Relaxed point defects in CaBi2O4 (C2/c)

Each is one defect in a periodic cell, named by the atoms that it adds and removes. Nearby atoms may have rearranged, and its site needn't be the most stable one. Unless it was free, the lattice is the bulk crystal's, which may come from another functional.

Bi in place of one O atom (Bi17Ca8O31, charge +2, atomic moments summing to 0.8 μB), loosely relaxed in r2SCAN:
56
Lattice="-8.4068 -5.8198 -0.0192 8.4068 -5.8198 0.0192 1.3007 -5.8198 10.1106" pbc="T T T"
O -2.788 -8.487 0.418
O -0.667 -1.317 0.573
Ca -1.371 -10.493 0.69
Bi -1.48 -6.956 0.708
O 0.324 -4.182 1.1
O -6.116 -7.072 1.344
O 2.595 -5.703 1.279
O -0.009 -8.573 1.42
Ca -4.619 -9.151 1.587
O 2.521 -9.644 1.73
Bi -4.754 -5.483 2.226
O 5.294 -5.038 2.219
Bi 0.556 -1.976 2.291
Bi 4.404 -6.906 2.394
Bi 1.232 -5.374 2.866
Ca 1.22 -8.596 3.344
O 2.146 -3.577 3.401
O -3.698 -8.272 3.635
O 2.74 -6.774 3.753
O 4.639 -10.074 3.998
O 2.649 -11.915 4.052
Bi 0.506 -11.479 4.345
O 5.589 -6.849 4.313
Ca -2.45 -10.192 4.362
Bi -2.111 -6.777 4.389
O -0.81 -8.393 4.497
Bi 6.428 -8.651 5.045
Bi -5.144 -8.388 5.176
O 1.747 -9.534 5.324
Bi 3.557 -10.518 5.771
O -4.219 -10.214 5.909
Ca 3.625 -6.708 5.93
O -3.394 -7.216 6.061
O -1.103 -5.883 6.243
O 4.805 -8.797 6.399
O -1.375 -10.561 6.497
Ca 0.16 -8.394 6.637
O -0.961 -13.724 6.826
O 1.602 -6.629 7.116
Bi 0.715 -4.736 7.305
Bi 0.11 -11.99 7.428
Bi 6.023 -12.076 7.942
Bi -2.991 -10.362 7.867
O -3.858 -12.239 8.007
O -1.382 -8.03 8.396
Ca 5.881 -8.222 8.497
O 1.151 -9.319 8.603
O 7.513 -10.707 8.711
O -1.217 -11.534 9.121
O 1.107 -13.198 9.182
Ca 2.654 -7.008 9.206
O 1.883 -16.304 9.273
Bi 2.775 -10.637 9.486
O 4.049 -9.047 9.544
Bi 2.763 -14.548 10.014
Bi -0.328 -8.993 10.055

Bi in place of one O atom (Bi17Ca8O31, charge +4, atomic moments summing to 0.7 μB), loosely relaxed in r2SCAN:
56
Lattice="-8.4068 -5.8198 -0.0192 8.4068 -5.8198 0.0192 1.3007 -5.8198 10.1106" pbc="T T T"
O -2.781 -8.479 0.434
Ca -1.403 -10.486 0.621
O -0.646 -1.315 0.596
Bi -1.445 -6.989 0.714
O -6.121 -7.072 1.313
O 2.536 -5.635 1.342
O 0.376 -3.916 1.266
O -0.01 -8.608 1.398
Ca -4.604 -9.134 1.592
O 2.444 -9.707 1.78
O 5.291 -5.043 2.189
Bi -4.783 -5.512 2.271
Bi 0.604 -1.974 2.283
Bi 4.381 -6.889 2.386
Bi 1.225 -5.318 2.961
Ca 1.231 -8.485 3.307
O 2.117 -3.501 3.429
O -3.717 -8.251 3.658
O 2.732 -6.726 3.779
O 2.48 -11.972 4.048
O 4.582 -10.174 4.045
Ca -2.512 -10.201 4.313
O 5.557 -6.881 4.295
Bi -2.085 -6.789 4.356
Bi 0.472 -11.244 4.517
O -0.826 -8.47 4.466
Bi 6.39 -8.687 5.012
Bi -5.151 -8.371 5.209
O 1.635 -9.603 5.268
Bi 3.555 -10.57 5.824
O -4.176 -10.192 5.915
Ca 3.658 -6.709 5.934
O -3.496 -6.991 5.993
O -1.049 -6.023 6.244
O -1.247 -10.606 6.406
O 4.81 -8.863 6.405
O -0.911 -13.743 6.721
Ca 0.138 -8.355 6.659
O 1.646 -6.664 7.106
Bi 0.746 -4.774 7.266
Bi 0.182 -12.084 7.48
Bi -2.901 -10.4 7.805
Bi 6.034 -12.045 7.942
O -3.792 -12.255 7.977
O -1.395 -8.01 8.415
Ca 5.942 -8.26 8.47
O 7.498 -10.633 8.638
O 1.114 -9.357 8.645
O 1.099 -13.283 9.146
O -1.157 -11.637 9.058
O 1.877 -16.338 9.245
Ca 2.703 -6.988 9.179
O 4.081 -9.053 9.522
Bi 2.765 -10.59 9.579
Bi 2.786 -14.62 10.011
Bi -0.36 -8.939 10.071

Bi in place of one O atom (Bi17Ca8O31, charge -2, atomic moments summing to 0.7 μB), relaxed in r2SCAN:
56
Lattice="-8.4068 -5.8198 -0.0192 8.4068 -5.8198 0.0192 1.3007 -5.8198 10.1106" pbc="T T T"
Bi -1.477 -3.052 0.042
O -2.897 -8.327 0.499
Bi -1.555 -6.773 0.718
O -0.513 -1.258 0.7
Ca -1.282 -10.165 0.798
Bi 3.506 -9.411 0.776
O 0.231 -4.312 1.076
O 2.597 -5.486 1.39
O -6.21 -7.011 1.469
Ca -4.684 -9.141 1.67
O -0.187 -8.026 1.699
O 5.321 -4.933 2.147
Bi 4.287 -6.76 2.437
Bi -4.581 -5.881 2.457
Bi 0.502 -12.809 2.737
O -0.132 -10.835 2.792
Bi 1.12 -5.324 2.941
Ca 1.078 -8.936 3.326
O 2.124 -3.585 3.529
O -3.598 -8.387 3.693
O 2.522 -6.798 3.754
O 2.377 -11.873 4.08
Ca -2.102 -10.399 4.195
O 4.692 -10.369 4.184
O 5.497 -7.084 4.383
Bi -2.043 -6.904 4.423
O -0.724 -8.46 4.656
Bi 6.367 -8.906 5.007
Bi -5.054 -8.638 5.228
O 2.135 -9.032 5.43
O -4.113 -10.484 5.665
Bi 3.356 -10.632 5.806
Ca 3.502 -7.006 5.895
O -3.295 -7.321 6.12
O -1.177 -10.653 6.282
O -1.111 -5.811 6.251
O 4.934 -9.132 6.53
O -0.878 -13.84 6.643
Ca 0.287 -8.441 6.687
Bi 0.152 -12.078 7.194
O 1.587 -6.613 7.271
Bi 0.68 -4.721 7.32
Bi -2.896 -10.492 7.683
O -3.886 -12.33 7.905
Bi 6.049 -12.077 7.96
O -1.209 -7.932 8.4
Ca -2.445 -14.058 8.461
O 1.164 -9.475 8.577
O -1.27 -11.722 8.727
O 7.462 -10.591 8.743
Bi 2.776 -14.229 9.015
O 0.816 -13.24 9.074
O 1.776 -16.123 9.26
Ca 2.743 -6.824 9.351
Bi 2.829 -10.618 9.556
O 4.03 -8.959 9.6

Bi in place of one Ca atom (Bi17Ca7O32, charge +3), loosely relaxed in r2SCAN:
56
Lattice="-8.4068 -5.8198 -0.0192 8.4068 -5.8198 0.0192 1.3007 -5.8198 10.1106" pbc="T T T"
Bi -1.471 -2.978 0.123
O -2.698 -8.483 0.456
Bi -1.533 -6.814 0.595
Ca -1.346 -10.499 0.759
O -0.55 -1.194 0.824
O 0.242 -4.277 1.087
O 2.562 -5.64 1.341
O -6.156 -6.821 1.367
Ca -4.571 -9.181 1.63
O 0.24 -8.2 1.579
O 2.569 -9.556 1.942
Bi -4.664 -5.495 2.245
O 5.241 -5.153 2.172
Bi 4.231 -6.962 2.277
Bi 0.682 -12.814 2.749
Bi 1.123 -5.257 2.865
O -0.034 -10.74 2.951
Bi 1.103 -8.972 3.383
O 2.209 -3.553 3.413
O -3.511 -8.356 3.647
O 2.387 -7.119 3.614
O 2.566 -11.908 3.946
O 4.758 -10.384 4.095
Ca -2.215 -10.467 4.233
O 5.319 -7.062 4.249
Bi -2.041 -6.777 4.382
O -0.616 -8.426 4.488
Bi 6.326 -8.798 4.955
Bi -5.027 -8.545 5.119
O 1.944 -9.244 5.289
Bi 3.457 -10.72 5.732
O -4.115 -10.378 5.782
Ca 3.527 -6.939 5.888
O -3.369 -7.124 6.013
O -0.99 -5.994 6.259
O -1.298 -10.611 6.418
O 4.848 -9.086 6.434
O -0.935 -13.762 6.634
Ca 0.213 -8.309 6.749
Bi 0.117 -12.058 7.215
O 1.654 -6.575 7.22
Bi 0.759 -4.702 7.343
Bi -2.983 -10.474 7.736
O -3.816 -12.355 7.904
Bi 6.076 -12.063 7.948
Ca 5.959 -8.325 8.458
O -1.331 -7.984 8.496
O 7.537 -10.654 8.716
O 1.267 -9.109 8.716
O -1.152 -11.74 8.896
O 1.155 -13.192 9.156
Ca 2.717 -6.992 9.289
O 1.911 -16.155 9.358
Bi 2.811 -10.538 9.507
O 4.111 -8.977 9.658
Bi 2.803 -14.373 9.978

Bi in place of one Ca atom (Bi17Ca7O32, charge +1), loosely relaxed in r2SCAN:
56
Lattice="-8.4068 -5.8198 -0.0192 8.4068 -5.8198 0.0192 1.3007 -5.8198 10.1106" pbc="T T T"
Bi -1.486 -3.013 0.151
O -2.753 -8.455 0.476
Bi -1.46 -6.876 0.605
Ca -1.352 -10.462 0.789
O -0.562 -1.215 0.808
O 0.253 -4.257 1.106
O 2.525 -5.691 1.259
O 0.132 -8.363 1.403
O -6.141 -6.885 1.378
O 2.688 -9.563 1.514
Ca -4.631 -9.147 1.634
Bi -4.681 -5.431 2.149
O 5.203 -5.086 2.184
Bi 4.299 -6.941 2.337
Bi 0.633 -12.819 2.722
O -0.241 -10.872 2.909
Bi 1.204 -5.347 2.904
Bi 1.08 -9.186 3.389
O 2.191 -3.591 3.458
O -3.609 -8.334 3.645
O 2.704 -6.746 3.725
O 2.361 -11.517 3.814
O 4.679 -10.185 4.003
Ca -2.218 -10.485 4.251
O 5.49 -7.059 4.287
Bi -2.043 -6.889 4.422
O -0.72 -8.502 4.551
Bi 6.404 -8.837 4.95
Bi -5.031 -8.601 5.175
O 2.083 -9.035 5.58
Bi 3.439 -10.586 5.704
O -4.137 -10.393 5.835
Ca 3.529 -6.988 5.911
O -3.293 -7.328 6.094
O -1.022 -5.955 6.268
O -1.322 -10.628 6.437
O 4.969 -9.136 6.461
O -0.887 -13.773 6.646
Ca 0.216 -8.307 6.754
Bi 0.147 -12.057 7.229
O 1.631 -6.558 7.233
Bi 0.756 -4.685 7.36
Bi -2.95 -10.491 7.797
O -3.808 -12.37 7.942
Bi 6.06 -12.064 7.955
Ca 5.984 -8.335 8.467
O -1.329 -7.96 8.533
O 7.522 -10.625 8.728
O 1.23 -9.106 8.737
O -1.149 -11.708 8.902
O 1.076 -13.211 9.042
O 1.92 -16.214 9.311
Ca 2.703 -7.005 9.29
Bi 2.783 -10.558 9.519
O 4.107 -9.007 9.622
Bi 2.824 -14.427 9.929

Bi in place of one Ca atom (Bi17Ca7O32, charge +2, atomic moments summing to 0.9 μB), loosely relaxed in r2SCAN:
56
Lattice="-8.4068 -5.8198 -0.0192 8.4068 -5.8198 0.0192 1.3007 -5.8198 10.1106" pbc="T T T"
Bi -1.473 -3.019 0.13
O -2.737 -8.464 0.471
Bi -1.497 -6.85 0.625
Ca -1.367 -10.473 0.778
O -0.551 -1.222 0.812
O 0.251 -4.266 1.083
O 2.531 -5.689 1.257
O -6.135 -6.877 1.386
O 0.17 -8.313 1.497
Ca -4.623 -9.15 1.629
O 2.612 -9.526 1.708
Bi -4.687 -5.44 2.187
O 5.205 -5.093 2.19
Bi 4.286 -6.943 2.308
Bi 0.638 -12.855 2.71
O -0.208 -10.863 2.903
Bi 1.188 -5.344 2.886
Bi 1.066 -9.198 3.391
O 2.19 -3.59 3.441
O -3.607 -8.289 3.625
O 2.649 -6.827 3.684
O 2.361 -11.519 3.843
O 4.74 -10.311 4.048
Ca -2.223 -10.5 4.248
O 5.462 -7.062 4.276
Bi -2.021 -6.854 4.399
O -0.699 -8.514 4.534
Bi 6.4 -8.821 4.966
Bi -5.034 -8.587 5.149
O 2.049 -9.059 5.434
Bi 3.449 -10.625 5.711
O -4.114 -10.373 5.808
Ca 3.541 -6.95 5.886
O -3.325 -7.24 6.048
O -1 -5.984 6.269
O -1.304 -10.637 6.436
O 4.917 -9.11 6.444
O -0.894 -13.774 6.661
Ca 0.208 -8.287 6.752
Bi 0.144 -12.06 7.244
O 1.654 -6.561 7.228
Bi 0.761 -4.692 7.368
Bi -2.949 -10.484 7.78
O -3.8 -12.361 7.925
Bi 6.069 -12.071 7.953
Ca 5.97 -8.335 8.468
O -1.338 -7.981 8.513
O 7.527 -10.644 8.729
O 1.244 -9.108 8.709
O -1.14 -11.709 8.919
O 1.097 -13.215 9.112
O 1.922 -16.189 9.342
Ca 2.716 -7.002 9.283
Bi 2.797 -10.561 9.506
O 4.103 -8.997 9.629
Bi 2.808 -14.396 9.961
